Relaxed point defects in Ti6Ni7Al16 (Fm-3m)

Each is one defect in a periodic cell, named by the atoms that it adds and removes. Nearby atoms may have rearranged, and its site needn't be the most stable one. Unless it was free, the lattice is the bulk crystal's, which may come from another functional.

One Ti vacancy (Al32Ni14Ti11), relaxed in r2SCAN:
57
Lattice="5.8667 0 5.8667 0 -5.8667 -5.8667 17.6002 17.6002 11.7335" pbc="T T T"
Al 1.363 -4.475 -4.48
Al 3.985 -1.715 -1.709
Al 4.43 -4.417 -1.45
Al 1.363 -1.386 -1.391
Ti 5.986 -2.237 -0.008
Al 3.958 -1.7 1.7
Al 3.985 1.709 1.715
Al 7.795 -1.927 1.927
Al 7.811 1.924 1.934
Al 9.85 3.94 1.926
Ti 5.986 0.008 2.237
Ti 11.724 5.869 2.153
Ni 5.83 -2.895 2.895
Ni 8.797 -0.01 2.894
Ni 5.843 2.926 2.941
Ni 8.829 5.856 2.93
Ni 11.732 2.903 2.963
Al 7.811 3.933 3.943
Al 9.854 1.732 4.135
Al 7.248 1.391 4.476
Al 10.354 4.423 4.494
Al 13.137 4.474 4.476
Al 10.357 7.25 4.483
Al 13.126 7.258 4.476
Ti 11.856 2.22 5.873
Ni 8.797 2.973 5.876
Ni 11.725 5.84 5.894
Ti 8.062 5.865 5.869
Ti 15.49 5.863 5.87
Ni 8.829 8.803 5.878
Ni 14.649 8.799 5.857
Ti 11.724 9.581 5.865
Al 16.175 10.36 7.24
Al 10.349 4.413 7.32
Al 13.151 4.464 7.27
Al 10.354 7.239 7.311
Al 13.137 7.257 7.259
Al 15.69 7.787 7.777
Al 13.629 9.821 7.779
Ni 17.595 8.805 8.795
Ni 14.649 11.743 8.802
Ni 20.473 11.753 8.836
Ti 11.856 5.861 9.513
Ti 17.582 11.733 9.56
Al 13.686 7.785 9.816
Al 15.69 9.823 9.814
Al 19.489 9.826 9.814
Al 15.689 13.653 9.814
Al 19.459 13.657 9.81
Ti 19.716 11.74 11.727
Ni 23.397 11.763 11.704
Ti 17.582 13.907 11.734
Ni 20.473 14.631 11.714
Al 22.04 13.192 13.107
Al 18.95 16.222 13.112
Al 19.489 13.653 13.641
Al 22.04 16.226 16.142
